Relaxed structures from a DFT study of H2 adsorbed on Ru(10-15) precovered with 2.4 (Cp) per nm²

They can include metastable forms and reference structures, such as a clean host or a free molecule. Learned potentials proposed many of the starting structures, and made any amorphous part.

A slab (C20H22Ru100), relaxed in rev-vdW-DF2 with the first 50 atoms held:
142
Lattice="14.2115 0 0 -6.4626 11.9131 0 0 0 25" pbc="T T F"
Ru 7.378 0.919 6
Ru 6.086 3.301 6
Ru 4.793 5.684 6
Ru 3.501 8.067 6
Ru 2.208 10.449 6
Ru 0.273 0.148 6.134
Ru -1.02 2.53 6.134
Ru -2.312 4.913 6.134
Ru -3.605 7.296 6.134
Ru -4.897 9.678 6.134
Ru 4.793 1.058 6.803
Ru 3.501 3.441 6.803
Ru 2.208 5.824 6.803
Ru 0.916 8.206 6.803
Ru -0.377 10.589 6.803
Ru 11.899 0.287 6.937
Ru 10.607 2.67 6.937
Ru 9.314 5.053 6.937
Ru 8.022 7.435 6.937
Ru 6.729 9.818 6.937
Ru 2.208 1.198 7.607
Ru 0.916 3.581 7.607
Ru -0.377 5.963 7.607
Ru -1.669 8.346 7.607
Ru -2.962 10.729 7.607
Ru 9.314 0.427 7.741
Ru 8.022 2.81 7.741
Ru 6.729 5.192 7.741
Ru 5.437 7.575 7.741
Ru 4.144 9.957 7.741
Ru -0.377 1.338 8.411
Ru -1.669 3.72 8.411
Ru -2.962 6.103 8.411
Ru -4.254 8.485 8.411
Ru -5.547 10.868 8.411
Ru 6.729 0.567 8.544
Ru 5.437 2.949 8.544
Ru 4.144 5.332 8.544
Ru 2.852 7.714 8.544
Ru 1.559 10.097 8.544
Ru 11.25 1.477 9.214
Ru 9.957 3.86 9.214
Ru 8.665 6.242 9.214
Ru 7.372 8.625 9.214
Ru 6.08 11.008 9.214
Ru 4.144 0.706 9.348
Ru 2.852 3.089 9.348
Ru 1.559 5.471 9.348
Ru 0.267 7.854 9.348
Ru -1.026 10.237 9.348
Ru 8.666 1.619 10.007
Ru 7.372 4.002 10.017
Ru 6.086 6.383 10.001
Ru 4.793 8.775 10.007
Ru 3.501 11.146 10.021
Ru 1.571 0.849 10.128
Ru 0.27 3.237 10.115
Ru -1.021 5.613 10.129
Ru -2.309 7.999 10.132
Ru -3.601 10.385 10.119
Ru 6.083 1.758 10.787
Ru 4.789 4.145 10.777
Ru 3.498 6.525 10.783
Ru 2.208 8.904 10.775
Ru 0.91 11.29 10.791
Ru 13.17 0.974 10.922
Ru 11.878 3.355 10.908
Ru 10.581 5.748 10.933
Ru 9.306 8.131 10.932
Ru 8.009 10.502 10.95
Ru 3.449 1.874 11.61
Ru 2.173 4.278 11.641
Ru 0.888 6.636 11.641
Ru -0.43 9.022 11.612
Ru -1.698 11.419 11.649
Ru 10.569 1.123 11.732
Ru 9.291 3.493 11.725
Ru 8.002 5.884 11.699
Ru 6.698 8.262 11.719
Ru 5.43 10.649 11.72
Ru 0.895 1.998 12.307
Ru -1.714 6.807 12.319
Ru -2.978 9.189 12.317
Ru -4.307 11.572 12.331
Ru -0.425 4.396 12.437
Ru 5.391 6.044 12.448
Ru 4.129 8.376 12.449
Ru 7.988 1.251 12.453
Ru 6.715 3.651 12.561
Ru 2.848 10.783 12.56
Ru 12.524 2.143 13.101
Ru 11.217 4.544 13.103
Ru 9.994 7.017 13.133
Ru 7.415 11.748 13.075
Ru 5.408 1.419 13.242
Ru 4.115 3.83 13.236
Ru 2.892 6.196 13.204
Ru 1.572 8.509 13.232
Ru 8.71 9.361 13.158
Ru 0.272 10.913 13.246
C 0.003 3.779 14.684
C 6.536 4.441 14.719
C -0.706 5.012 14.691
C 3.437 10.15 14.721
C 7.128 3.142 14.765
H 1.088 3.691 14.762
H 7.1 5.368 14.802
H -0.231 5.99 14.783
H 4.523 10.076 14.797
C 2.717 11.381 14.753
H 9.654 0.443 14.875
H 8.198 2.967 14.888
C -0.932 2.694 15.024
C -2.116 4.748 15.031
C 6.089 2.162 15.13
C 5.111 4.322 15.081
C 9.21 7.103 15.15
H 7.019 7.683 15.128
C -3.825 7.943 15.131
C 8.061 8.002 15.107
C 2.517 9.056 15.084
C -4.286 9.341 15.14
C 1.314 11.101 15.114
C 11.969 3.303 15.172
C 4.841 2.91 15.261
C 8.498 9.349 15.306
C 1.205 9.651 15.255
H -3.631 10.192 15.325
H 9.157 6.084 15.538
H -2.832 7.663 15.485
H -0.616 1.806 15.576
H 4.583 5.114 15.617
H -2.702 5.445 15.635
H 2.858 8.173 15.629
H 7.883 10.181 15.648
H 11.131 2.821 15.676
H 6.304 1.331 15.802
H 3.973 2.518 15.792
H 0.387 9.172 15.794
H 0.763 11.762 15.783
H 5.525 11.605 17.215
H 6.244 11.604 17.435

A slab (C20H22Ru100), relaxed in rev-vdW-DF2 with the first 50 atoms held:
142
Lattice="14.2115 0 0 -6.4626 11.9131 0 0 0 25" pbc="T T F"
Ru 7.378 0.919 6
Ru 6.086 3.301 6
Ru 4.793 5.684 6
Ru 3.501 8.067 6
Ru 2.208 10.449 6
Ru 0.273 0.148 6.134
Ru -1.02 2.53 6.134
Ru -2.312 4.913 6.134
Ru -3.605 7.296 6.134
Ru -4.897 9.678 6.134
Ru 4.793 1.058 6.803
Ru 3.501 3.441 6.803
Ru 2.208 5.824 6.803
Ru 0.916 8.206 6.803
Ru -0.377 10.589 6.803
Ru 11.899 0.287 6.937
Ru 10.607 2.67 6.937
Ru 9.314 5.053 6.937
Ru 8.022 7.435 6.937
Ru 6.729 9.818 6.937
Ru 2.208 1.198 7.607
Ru 0.916 3.581 7.607
Ru -0.377 5.963 7.607
Ru -1.669 8.346 7.607
Ru -2.962 10.729 7.607
Ru 9.314 0.427 7.741
Ru 8.022 2.81 7.741
Ru 6.729 5.192 7.741
Ru 5.437 7.575 7.741
Ru 4.144 9.957 7.741
Ru -0.377 1.338 8.411
Ru -1.669 3.72 8.411
Ru -2.962 6.103 8.411
Ru -4.254 8.485 8.411
Ru -5.547 10.868 8.411
Ru 6.729 0.567 8.544
Ru 5.437 2.949 8.544
Ru 4.144 5.332 8.544
Ru 2.852 7.714 8.544
Ru 1.559 10.097 8.544
Ru 11.25 1.477 9.214
Ru 9.957 3.86 9.214
Ru 8.665 6.242 9.214
Ru 7.372 8.625 9.214
Ru 6.08 11.008 9.214
Ru 4.144 0.706 9.348
Ru 2.852 3.089 9.348
Ru 1.559 5.471 9.348
Ru 0.267 7.854 9.348
Ru -1.026 10.237 9.348
Ru 8.669 1.618 10.02
Ru 7.377 4.004 10.003
Ru 6.082 6.387 10.022
Ru 4.799 8.766 10.008
Ru 3.501 11.153 10.014
Ru 1.566 0.854 10.117
Ru 0.27 3.231 10.122
Ru -1.016 5.617 10.131
Ru -2.307 7.997 10.117
Ru -3.592 10.38 10.131
Ru 6.084 1.76 10.782
Ru 4.79 4.143 10.781
Ru 3.494 6.526 10.775
Ru 2.199 8.915 10.774
Ru 0.895 11.283 10.813
Ru 13.183 0.982 10.92
Ru 11.875 3.368 10.944
Ru 10.597 5.757 10.932
Ru 9.299 8.122 10.937
Ru 8.004 10.505 10.919
Ru 3.469 1.89 11.64
Ru 2.164 4.247 11.612
Ru 0.887 6.653 11.635
Ru -0.4 9.04 11.637
Ru -1.69 11.418 11.624
Ru 10.571 1.104 11.728
Ru 9.289 3.498 11.716
Ru 7.999 5.883 11.702
Ru 6.725 8.271 11.716
Ru 5.404 10.643 11.736
Ru -0.425 4.421 12.32
Ru -1.676 6.797 12.318
Ru -3.018 9.169 12.322
Ru -4.279 11.512 12.315
Ru 0.886 2.021 12.384
Ru 8 1.269 12.464
Ru 6.709 3.594 12.456
Ru 4.079 8.427 12.452
Ru 2.836 10.767 12.459
Ru 5.417 6.042 12.552
Ru 12.594 2.178 13.124
Ru 10.022 6.972 13.145
Ru 8.71 9.344 13.075
Ru 7.417 11.709 13.11
Ru 5.442 1.483 13.231
Ru 4.168 3.795 13.246
Ru 11.305 4.617 13.154
Ru 2.828 6.186 13.231
Ru 1.616 8.555 13.199
Ru 0.312 10.947 13.435
C 0.889 1.956 14.624
C 5.883 5.599 14.739
C 5.165 6.831 14.739
H 6.963 5.535 14.849
H 5.636 7.812 14.823
C 0.775 0.513 14.92
C -0.437 2.533 14.95
H 1.811 2.495 14.87
H -2.27 10.504 14.924
C 5.801 0.162 15.149
H 8.706 4.41 15.111
C 4.959 4.508 15.106
C 9.592 5.043 15.132
C 3.764 6.566 15.11
C -1.223 10.74 15.106
C -2.406 5.675 15.166
C 9.598 6.483 15.216
C -3.231 6.893 15.171
H -4.826 11.806 15.17
C 13.632 0.211 15.279
H 5.203 1.087 15.338
C 12.88 1.46 15.277
H -0.553 3.564 15.285
C 10.926 4.541 15.272
C 3.642 5.12 15.255
C 7.214 0.013 15.434
H -1.345 5.676 15.416
H -0.298 8.725 15.42
C -0.179 9.806 15.358
H 8.752 7.086 15.549
H -2.855 7.862 15.497
H 7.919 0.829 15.574
H 11.177 3.546 15.631
C 1.042 10.536 15.558
H 5.29 3.667 15.721
H 3.182 7.277 15.701
H 11.908 1.555 15.762
H 2.818 4.644 15.788
H 2.013 10.113 15.804
H 6.829 11.213 15.771
H -4.366 10.139 17.496
H -3.667 9.954 17.701

A slab (C20H20Ru100), relaxed in rev-vdW-DF2 with the first 50 atoms held:
140
Lattice="14.2115 0 0 -6.4626 11.9131 0 0 0 25" pbc="T T F"
Ru 7.378 0.919 6
Ru 6.086 3.301 6
Ru 4.793 5.684 6
Ru 3.501 8.067 6
Ru 2.208 10.449 6
Ru 0.273 0.148 6.134
Ru -1.02 2.53 6.134
Ru -2.312 4.913 6.134
Ru -3.605 7.296 6.134
Ru -4.897 9.678 6.134
Ru 4.793 1.058 6.803
Ru 3.501 3.441 6.803
Ru 2.208 5.824 6.803
Ru 0.916 8.206 6.803
Ru -0.377 10.589 6.803
Ru 11.899 0.287 6.937
Ru 10.607 2.67 6.937
Ru 9.314 5.053 6.937
Ru 8.022 7.435 6.937
Ru 6.729 9.818 6.937
Ru 2.208 1.198 7.607
Ru 0.916 3.581 7.607
Ru -0.377 5.963 7.607
Ru -1.669 8.346 7.607
Ru -2.962 10.729 7.607
Ru 9.314 0.427 7.741
Ru 8.022 2.81 7.741
Ru 6.729 5.192 7.741
Ru 5.437 7.575 7.741
Ru 4.144 9.957 7.741
Ru -0.377 1.338 8.411
Ru -1.669 3.72 8.411
Ru -2.962 6.103 8.411
Ru -4.254 8.485 8.411
Ru -5.547 10.868 8.411
Ru 6.729 0.567 8.544
Ru 5.437 2.949 8.544
Ru 4.144 5.332 8.544
Ru 2.852 7.714 8.544
Ru 1.559 10.097 8.544
Ru 11.25 1.477 9.214
Ru 9.957 3.86 9.214
Ru 8.665 6.242 9.214
Ru 7.372 8.625 9.214
Ru 6.08 11.008 9.214
Ru 4.144 0.706 9.348
Ru 2.852 3.089 9.348
Ru 1.559 5.471 9.348
Ru 0.267 7.854 9.348
Ru -1.026 10.237 9.348
Ru 8.673 1.619 10.004
Ru 7.378 4.004 10.004
Ru 6.084 6.385 10.019
Ru 4.792 8.766 10.007
Ru 3.498 11.152 10.015
Ru 1.571 0.853 10.117
Ru 0.276 3.234 10.126
Ru -1.011 5.62 10.134
Ru -2.312 7.995 10.115
Ru -3.594 10.377 10.13
Ru 6.08 1.759 10.785
Ru 4.793 4.146 10.781
Ru 3.495 6.528 10.765
Ru 2.2 8.908 10.792
Ru 0.911 11.294 10.774
Ru 13.187 0.984 10.918
Ru 11.879 3.367 10.94
Ru 10.597 5.751 10.935
Ru 9.299 8.116 10.942
Ru 8.003 10.504 10.921
Ru 2.176 4.251 11.628
Ru 0.889 6.65 11.644
Ru -0.429 9.018 11.615
Ru -1.696 11.415 11.638
Ru 10.589 1.116 11.709
Ru 3.48 1.886 11.652
Ru 9.294 3.49 11.713
Ru 7.997 5.88 11.702
Ru 6.714 8.271 11.723
Ru 5.409 10.64 11.718
Ru -0.429 4.421 12.326
Ru -1.682 6.802 12.319
Ru -3.017 9.174 12.331
Ru -4.282 11.509 12.321
Ru 0.892 2.019 12.386
Ru 4.116 8.396 12.446
Ru 7.974 1.28 12.45
Ru 6.709 3.595 12.453
Ru 5.403 6.015 12.526
Ru 2.842 10.801 12.553
Ru 12.593 2.177 13.122
Ru 11.304 4.62 13.147
Ru 8.701 9.34 13.076
Ru 7.409 11.71 13.11
Ru 5.474 1.414 13.209
Ru 2.824 6.122 13.23
Ru 10.015 6.972 13.152
Ru 1.558 8.566 13.249
Ru 0.254 10.953 13.232
Ru 4.206 3.761 13.281
C 0.861 1.942 14.631
C 5.877 5.829 14.691
C 3.326 10.384 14.73
C 2.604 11.617 14.729
H 9.536 0.686 14.806
H 6.919 6.126 14.79
C 4.791 6.765 14.816
H 4.409 10.324 14.842
C 0.725 0.5 14.93
H 1.786 2.469 14.883
H 4.944 7.843 14.909
C -0.458 2.538 14.953
C 5.356 4.503 15.074
H 8.565 4.682 15.146
C -2.43 5.639 15.147
C 2.397 9.295 15.096
C 1.206 11.35 15.106
C 10.798 4.589 15.242
C 9.509 5.224 15.154
C 3.591 6.062 15.238
C -3.144 6.926 15.157
H -4.885 11.785 15.195
C 13.575 0.219 15.277
C 12.839 1.479 15.275
H -0.56 3.57 15.289
C 9.657 6.647 15.264
C 1.085 9.908 15.262
C 3.959 4.652 15.359
H -1.38 5.555 15.423
H -2.669 7.87 15.419
H 5.987 3.706 15.467
H 10.952 3.576 15.61
H 8.883 7.333 15.61
H 7.078 0.154 15.68
H 2.724 8.465 15.723
H 11.877 1.597 15.777
H 0.264 9.431 15.796
H 6.761 11.229 15.78
H 3.356 3.93 15.912
H 2.808 6.511 15.852
